Relaxed structures: Pna21 ZnCl2(110) on Pnma PbBr2(101)

2 cells of ZnCl2(110) on 2 of PbBr2(101), with [1-10] along [010]; the film is strained by +3.1% and −4.0% in the plane and +0.9% along its normal. The learned potential PET-MAD placed the film on the substrate, for up to three pairs of terminations. DFT then relaxed up to 6 Å on each side of the interface, with the rest of the substrate held and the rest of the film rigid, and the same atoms of each slab alone.

The interface (48 Br, 64 Cl, 24 Pb and 32 Zn atoms), relaxed in r2SCAN+rVV10:
168
Lattice="9.4634 0 0 0 12.4835 0 0 0 51.84" pbc="T T F"
Br 1.183 12.004 6.646
Br 5.915 12.004 6.646
Br 1.182 6.508 7.281
Br 5.914 6.508 7.281
Pb 3.54 4.741 7.618
Pb 8.272 4.741 7.618
Br 3.549 9.246 8.34
Br 8.281 9.246 8.34
Pb 3.547 12.103 8.405
Pb 8.278 12.103 8.405
Br 1.185 2.843 8.54
Br 5.916 2.843 8.54
Br 3.552 5.482 10.295
Br 8.284 5.482 10.295
Pb 1.179 8.544 10.25
Pb 5.91 8.544 10.25
Br 1.183 11.417 10.577
Br 5.915 11.417 10.577
Br 3.55 1.688 11.158
Br 8.281 1.688 11.158
Pb 1.18 3.462 11.48
Pb 5.912 3.462 11.48
Br 3.549 9.017 12.123
Br 8.28 9.017 12.123
Br 1.183 6.404 12.909
Br 5.915 6.404 12.909
Pb 3.549 11.917 13.591
Pb 8.28 11.917 13.591
Br 1.183 1.313 13.871
Br 5.915 1.313 13.871
Br 3.549 4.04 14.482
Br 8.28 4.04 14.482
Pb 3.549 7.012 14.709
Pb 8.28 7.012 14.709
Br 1.183 10.099 14.7
Br 5.915 10.099 14.7
Br 3.549 0.182 16.476
Br 8.28 0.182 16.476
Pb 1.183 3.269 16.467
Pb 5.915 3.269 16.467
Br 1.183 6.241 16.694
Br 5.915 6.241 16.694
Br 3.549 8.968 17.305
Br 8.28 8.968 17.305
Pb 1.183 10.847 17.585
Pb 5.915 10.847 17.585
Br 3.549 3.876 18.267
Br 8.28 3.876 18.267
Br 1.183 1.264 19.053
Br 5.915 1.264 19.053
Pb 8.25 6.812 19.635
Pb 3.525 6.832 19.708
Br 1.168 8.658 20.009
Br 5.896 8.657 20.014
Br 8.292 11.334 20.68
Br 3.64 11.366 20.701
Br 5.88 4.907 20.803
Br 1.133 4.969 20.789
Pb 3.554 1.781 20.912
Pb 8.264 1.848 20.95
Br 8.2 7.532 22.544
Br 3.524 7.576 22.649
Pb 1.308 10.657 22.65
Br 1.21 1.037 22.793
Pb 6.289 10.553 22.752
Br 5.961 0.983 22.887
Pb 1.1 5.703 23.54
Br 8.302 3.831 23.589
Br 3.345 3.864 23.562
Pb 5.856 5.652 23.558
Br 8.549 10.933 24.444
Br 3.331 11.057 24.997
Cl 5.989 8.261 25.198
Cl 5.461 3.068 25.962
Cl 0.156 7.989 26.147
Cl 9.046 1.854 26.436
Zn 7.43 7.698 26.769
Cl 1.735 4.868 26.911
Cl 6.47 11.812 26.876
Zn 6.861 1.558 26.981
Cl 7.623 5.391 27.09
Zn 3.653 3.627 27.341
Zn 2.929 10.382 27.255
Cl 3.408 8.124 27.401
Cl 3.047 1.467 27.604
Zn 1.495 7.012 27.757
Cl 0.82 11.087 27.91
Zn 0.882 0.87 28.009
Cl 6.759 8.476 28.779
Zn 6.629 4.462 28.904
Zn 6.253 10.701 28.859
Cl 4.42 4.98 29.016
Cl 6.564 2.191 29.135
Cl 4.05 11.034 29.189
Cl 0.596 7.682 29.744
Cl 0.392 1.788 30.04
Cl 7.683 11.358 30.508
Cl 7.895 5.149 30.636
Cl 3.808 1.796 31.261
Cl 3.808 8.038 31.261
Zn 1.724 1.004 31.69
Cl 1.796 4.968 31.742
Zn 1.724 7.245 31.69
Cl 1.796 11.21 31.742
Cl 7.168 1.85 32.434
Cl 7.168 8.092 32.434
Zn 7.14 4.126 32.496
Zn 7.14 10.368 32.496
Zn 5.126 1 32.917
Zn 5.126 7.242 32.917
Cl 5.096 4.964 32.982
Cl 5.096 11.206 32.982
Cl 1.009 1.844 33.675
Zn 1.085 4.122 33.727
Cl 1.009 8.086 33.675
Zn 1.085 10.364 33.727
Cl 8.467 4.911 34.157
Cl 8.467 11.153 34.157
Cl 4.382 1.795 34.914
Cl 4.382 8.037 34.914
Cl 2.377 4.918 35.41
Cl 2.377 11.16 35.41
Cl 7.753 1.796 36.169
Cl 7.753 8.038 36.169
Zn 5.669 1.004 36.598
Zn 5.669 7.245 36.598
Cl 5.741 4.968 36.65
Cl 5.741 11.21 36.65
Cl 1.65 1.85 37.343
Cl 1.65 8.092 37.343
Zn 1.621 4.126 37.404
Zn 1.621 10.368 37.404
Zn 9.071 1 37.826
Zn 9.071 7.242 37.826
Cl 9.041 4.964 37.89
Cl 9.041 11.206 37.89
Cl 4.954 1.844 38.583
Zn 5.03 4.122 38.636
Cl 4.954 8.086 38.583
Zn 5.03 10.364 38.636
Cl 2.949 4.911 39.066
Cl 2.949 11.153 39.066
Cl 8.368 1.832 39.819
Cl 8.368 8.074 39.819
Cl 6.338 4.871 40.325
Cl 6.338 11.112 40.325
Cl 2.283 1.852 41.023
Cl 2.283 8.094 41.023
Cl 0.229 5.029 41.502
Cl 0.229 11.271 41.502
Zn 0.149 1.031 41.561
Zn 0.149 7.273 41.561
Zn 3.807 0.674 42.05
Zn 3.807 6.916 42.05
Zn 5.778 4.03 42.384
Zn 5.778 10.272 42.384
Cl 5.711 1.735 42.475
Cl 5.711 7.976 42.475
Cl 3.643 4.836 42.724
Cl 3.643 11.078 42.724
Cl 9.102 1.971 43.516
Cl 9.102 8.212 43.516
Zn 9.299 4.285 43.685
Zn 9.299 10.527 43.685
Cl 7.045 4.859 44.004
Cl 7.045 11.101 44.004
Cl 1.143 5.106 45.155
Cl 1.143 11.347 45.155

The strained slab of Pna21 ZnCl2(110) alone (64 Cl and 32 Zn atoms), relaxed in r2SCAN+rVV10:
96
Lattice="9.4634 0 0 0 12.4835 0 0 0 33.6" pbc="T T F"
Cl 5.889 7.774 6.719
Cl 5.386 2.976 7.541
Cl 0.022 8.063 7.915
Cl 8.979 1.816 8.103
Zn 7.288 7.425 8.282
Cl 6.556 11.688 8.477
Zn 6.753 1.482 8.64
Cl 1.812 4.858 8.607
Cl 7.817 5.201 8.841
Zn 3.735 3.67 9.031
Cl 3.339 8.259 9.094
Zn 1.411 6.986 9.329
Cl 3.056 1.497 9.378
Cl 0.831 11.191 9.639
Zn 0.875 1.039 9.728
Zn 2.752 10.161 10.009
Cl 6.718 8.327 10.377
Zn 6.45 10.546 10.457
Zn 6.721 4.387 10.605
Cl 4.536 4.992 10.704
Cl 6.537 2.103 10.798
Cl 4.324 11.168 11.183
Cl 0.691 7.764 11.436
Cl 0.369 1.822 11.795
Cl 7.766 11.264 12.199
Cl 7.934 5.116 12.361
Cl 3.821 1.81 12.987
Cl 3.821 8.052 12.987
Zn 1.738 1.017 13.416
Zn 1.738 7.259 13.416
Cl 1.809 4.982 13.468
Cl 1.809 11.224 13.468
Cl 7.182 1.864 14.16
Zn 7.154 4.14 14.222
Cl 7.182 8.106 14.16
Zn 7.154 10.382 14.222
Zn 5.14 1.014 14.643
Zn 5.14 7.256 14.643
Cl 5.109 4.978 14.708
Cl 5.109 11.22 14.708
Cl 1.023 1.858 15.401
Cl 1.023 8.1 15.401
Zn 1.099 4.136 15.453
Zn 1.099 10.378 15.453
Cl 8.481 4.925 15.883
Cl 8.481 11.167 15.883
Cl 4.396 1.809 16.64
Cl 4.396 8.051 16.64
Cl 2.391 4.932 17.136
Cl 2.391 11.173 17.136
Cl 7.766 1.81 17.895
Cl 7.766 8.052 17.895
Zn 5.683 1.017 18.324
Zn 5.683 7.259 18.324
Cl 5.754 4.982 18.376
Cl 5.754 11.224 18.376
Cl 1.663 1.864 19.069
Zn 1.635 4.14 19.131
Cl 1.663 8.106 19.069
Zn 1.635 10.382 19.131
Zn 9.085 1.014 19.552
Cl 9.054 4.978 19.616
Zn 9.085 7.256 19.552
Cl 9.054 11.22 19.616
Cl 4.968 1.858 20.309
Cl 4.968 8.1 20.309
Zn 5.044 4.136 20.362
Zn 5.044 10.378 20.362
Cl 2.962 4.925 20.792
Cl 2.962 11.167 20.792
Cl 8.382 1.846 21.546
Cl 8.382 8.088 21.546
Cl 6.351 4.885 22.051
Cl 6.351 11.126 22.051
Cl 2.296 1.866 22.749
Cl 2.296 8.108 22.749
Cl 0.243 5.043 23.228
Cl 0.243 11.285 23.228
Zn 0.163 1.045 23.287
Zn 0.163 7.287 23.287
Zn 3.821 0.688 23.776
Zn 3.821 6.93 23.776
Zn 5.792 4.044 24.11
Zn 5.792 10.286 24.11
Cl 5.725 1.749 24.201
Cl 5.725 7.99 24.201
Cl 3.657 4.85 24.45
Cl 3.657 11.092 24.45
Cl 9.116 1.985 25.242
Cl 9.116 8.226 25.242
Zn 9.313 4.299 25.411
Zn 9.313 10.541 25.411
Cl 7.059 4.873 25.73
Cl 7.059 11.115 25.73
Cl 1.156 5.119 26.881
Cl 1.156 11.361 26.881

The interface (48 Br, 64 Cl, 24 Pb and 32 Zn atoms), relaxed in r2SCAN+rVV10:
168
Lattice="9.4634 0 0 0 12.4835 0 0 0 51.84" pbc="T T F"
Br 1.183 12.004 6.746
Br 5.915 12.004 6.746
Br 1.182 6.508 7.382
Br 5.914 6.508 7.382
Pb 3.54 4.741 7.719
Pb 8.272 4.741 7.719
Br 3.549 9.246 8.441
Br 8.281 9.246 8.441
Pb 3.547 12.103 8.506
Pb 8.278 12.103 8.506
Br 1.185 2.843 8.641
Br 5.916 2.843 8.641
Br 3.552 5.482 10.396
Br 8.284 5.482 10.396
Pb 1.179 8.544 10.351
Pb 5.91 8.544 10.351
Br 1.183 11.417 10.678
Br 5.915 11.417 10.678
Br 3.55 1.688 11.259
Br 8.281 1.688 11.259
Pb 1.18 3.462 11.581
Pb 5.912 3.462 11.581
Br 3.549 9.017 12.224
Br 8.28 9.017 12.224
Br 1.183 6.404 13.01
Br 5.915 6.404 13.01
Pb 3.549 11.917 13.692
Pb 8.28 11.917 13.692
Br 1.183 1.313 13.972
Br 5.915 1.313 13.972
Br 3.549 4.04 14.582
Br 8.28 4.04 14.582
Pb 3.549 7.012 14.81
Pb 8.28 7.012 14.81
Br 1.183 10.099 14.801
Br 5.915 10.099 14.801
Br 3.549 0.182 16.576
Br 8.28 0.182 16.576
Pb 1.183 3.269 16.568
Pb 5.915 3.269 16.568
Br 1.183 6.241 16.795
Br 5.915 6.241 16.795
Br 3.549 8.968 17.406
Br 8.28 8.968 17.406
Pb 1.183 10.847 17.686
Pb 5.915 10.847 17.686
Br 3.549 3.876 18.368
Br 8.28 3.876 18.368
Br 1.183 1.264 19.154
Br 5.915 1.264 19.154
Pb 3.546 6.824 19.761
Pb 8.229 6.715 19.988
Br 5.872 8.613 20.107
Br 1.189 8.556 20.194
Br 3.485 11.388 20.71
Br 8.377 11.358 20.7
Pb 8.285 1.783 20.916
Pb 3.575 1.898 21.058
Br 1.02 4.787 21.131
Br 5.973 4.819 21.067
Br 3.584 7.483 22.747
Pb 5.927 10.646 22.72
Br 5.976 1.068 22.774
Pb 1.385 10.781 22.787
Br 8.157 7.476 22.852
Br 1.136 1.109 22.971
Br 3.458 3.757 23.849
Pb 1.307 5.679 23.836
Pb 5.775 5.712 23.913
Br 3.742 11.069 24.432
Br 8.325 3.941 24.548
Br 8.102 10.93 24.825
Cl 5.641 7.962 25.735
Cl 5.982 1.758 26.094
Cl 1.469 4.674 26.799
Cl 1.491 10.871 26.756
Zn 8.86 3.543 26.892
Cl 8.989 7.713 26.941
Zn 8.844 10.004 26.931
Cl 9.277 1.356 27.147
Cl 4.924 4.838 27.364
Zn 4.958 7.117 27.692
Zn 5.126 0.77 27.816
Cl 4.998 10.944 27.831
Zn 3.081 3.803 28.209
Cl 2.878 7.825 28.223
Cl 3.033 1.57 28.321
Zn 2.964 10.105 28.288
Cl 8.071 4.547 28.762
Zn 8.341 6.812 28.955
Cl 8.212 10.771 28.959
Zn 8.401 0.572 29.095
Cl 6.282 7.645 29.449
Cl 6.37 1.343 29.672
Cl 2.346 4.582 30.219
Cl 2.201 10.76 30.319
Cl 0.217 7.524 30.642
Cl 0.317 1.345 30.732
Cl 5.664 4.493 31.478
Cl 5.664 10.735 31.478
Zn 3.581 3.7 31.907
Zn 3.581 9.942 31.907
Cl 3.652 1.423 31.959
Cl 3.652 7.665 31.959
Zn 8.996 0.581 32.714
Cl 9.025 4.547 32.651
Zn 8.996 6.823 32.714
Cl 9.025 10.789 32.651
Zn 6.983 3.697 33.135
Zn 6.983 9.939 33.135
Cl 6.952 1.419 33.199
Cl 6.952 7.661 33.199
Zn 2.942 0.577 33.945
Cl 2.866 4.541 33.892
Zn 2.942 6.819 33.945
Cl 2.866 10.783 33.892
Cl 0.86 1.366 34.375
Cl 0.86 7.608 34.375
Cl 6.239 4.492 35.131
Cl 6.239 10.734 35.131
Cl 4.233 1.373 35.627
Cl 4.233 7.615 35.627
Cl 0.146 4.493 36.386
Cl 0.146 10.735 36.386
Zn 7.526 3.7 36.816
Zn 7.526 9.942 36.816
Cl 7.597 1.423 36.868
Cl 7.597 7.665 36.868
Zn 3.478 0.581 37.622
Cl 3.506 4.547 37.56
Zn 3.478 6.823 37.622
Cl 3.506 10.789 37.56
Zn 1.464 3.697 38.043
Zn 1.464 9.939 38.043
Cl 1.434 1.419 38.108
Cl 1.434 7.661 38.108
Cl 6.811 4.541 38.8
Cl 6.811 10.783 38.8
Zn 6.887 0.577 38.853
Zn 6.887 6.819 38.853
Cl 4.805 1.366 39.283
Cl 4.805 7.608 39.283
Cl 0.711 4.39 40.076
Cl 0.711 10.631 40.076
Cl 8.13 1.391 40.583
Cl 8.13 7.632 40.583
Cl 4.156 4.396 41.266
Cl 4.156 10.637 41.266
Zn 2.131 3.547 41.634
Zn 2.131 9.788 41.634
Cl 2.247 1.255 41.681
Cl 2.247 7.497 41.681
Cl 7.398 4.694 42.517
Cl 7.398 10.936 42.517
Zn 7.248 0.711 42.593
Zn 7.248 6.953 42.593
Zn 1.055 0.216 43.215
Zn 1.055 6.457 43.215
Cl 5.363 1.647 43.272
Zn 5.326 3.973 43.254
Cl 5.363 7.888 43.272
Zn 5.326 10.215 43.254
Cl 1.324 4.32 43.644
Cl 1.324 10.561 43.644
Cl 8.883 1.328 44.162
Cl 8.883 7.57 44.162
Cl 4.565 4.833 45.056
Cl 4.565 11.075 45.056

The strained slab of Pna21 ZnCl2(110) alone (64 Cl and 32 Zn atoms), relaxed in r2SCAN+rVV10:
96
Lattice="9.4634 0 0 0 12.4835 0 0 0 33.6" pbc="T T F"
Cl 5.871 8.153 7.158
Cl 6.654 2.41 7.57
Cl 1.064 4.165 7.897
Cl 1.732 10.66 7.935
Cl 9.237 7.382 8.496
Zn 8.638 3.052 8.6
Cl 5.256 11.347 8.624
Cl 9.463 0.922 8.686
Cl 4.622 4.933 8.689
Zn 5.096 7.171 8.9
Zn 0.2 9.485 8.984
Zn 5.458 1.142 9.055
Cl 3.295 1.669 9.425
Zn 2.769 3.904 9.443
Zn 3.447 10.346 9.508
Cl 3.162 8.103 9.774
Cl 8.145 4.273 10.458
Zn 8.358 6.536 10.457
Cl 8.355 10.436 10.508
Zn 8.568 0.216 10.624
Cl 6.341 7.419 10.854
Cl 6.552 1.174 11.047
Cl 2.506 10.956 11.53
Cl 2.247 4.466 11.593
Cl 0.282 7.448 12.042
Cl 0.404 1.272 12.145
Cl 5.675 4.497 12.865
Cl 5.675 10.739 12.865
Cl 3.663 1.427 13.346
Zn 3.592 3.704 13.294
Cl 3.663 7.669 13.346
Zn 3.592 9.946 13.294
Cl 9.036 4.551 14.038
Cl 9.036 10.793 14.038
Zn 9.008 0.585 14.1
Zn 9.008 6.827 14.1
Zn 6.994 3.701 14.521
Zn 6.994 9.943 14.521
Cl 6.963 1.423 14.586
Cl 6.963 7.665 14.586
Zn 2.953 0.581 15.331
Cl 2.877 4.545 15.279
Zn 2.953 6.823 15.331
Cl 2.877 10.787 15.279
Cl 0.871 1.37 15.761
Cl 0.871 7.612 15.761
Cl 6.25 4.496 16.518
Cl 6.25 10.738 16.518
Cl 4.244 1.377 17.014
Cl 4.244 7.619 17.014
Cl 0.157 4.497 17.773
Cl 0.157 10.739 17.773
Zn 7.537 3.704 18.202
Zn 7.537 9.946 18.202
Cl 7.608 1.427 18.254
Cl 7.608 7.669 18.254
Cl 3.517 4.551 18.947
Cl 3.517 10.793 18.947
Zn 3.489 0.585 19.009
Zn 3.489 6.827 19.009
Zn 1.476 3.701 19.43
Zn 1.476 9.943 19.43
Cl 1.445 1.423 19.494
Cl 1.445 7.665 19.494
Zn 6.898 0.581 20.24
Cl 6.822 4.545 20.187
Zn 6.898 6.823 20.24
Cl 6.822 10.787 20.187
Cl 4.816 1.37 20.67
Cl 4.816 7.612 20.67
Cl 0.722 4.394 21.462
Cl 0.722 10.635 21.462
Cl 8.141 1.395 21.969
Cl 8.141 7.636 21.969
Cl 4.167 4.4 22.652
Cl 4.167 10.641 22.652
Zn 2.142 3.551 23.021
Zn 2.142 9.792 23.021
Cl 2.258 1.259 23.068
Cl 2.258 7.5 23.068
Cl 7.409 4.698 23.904
Cl 7.409 10.94 23.904
Zn 7.259 0.715 23.979
Zn 7.259 6.957 23.979
Zn 1.066 0.22 24.602
Zn 5.337 3.977 24.64
Zn 1.066 6.461 24.602
Zn 5.337 10.219 24.64
Cl 5.374 1.651 24.659
Cl 5.374 7.892 24.659
Cl 1.335 4.324 25.03
Cl 1.335 10.565 25.03
Cl 8.894 1.332 25.548
Cl 8.894 7.574 25.548
Cl 4.576 4.837 26.442
Cl 4.576 11.079 26.442
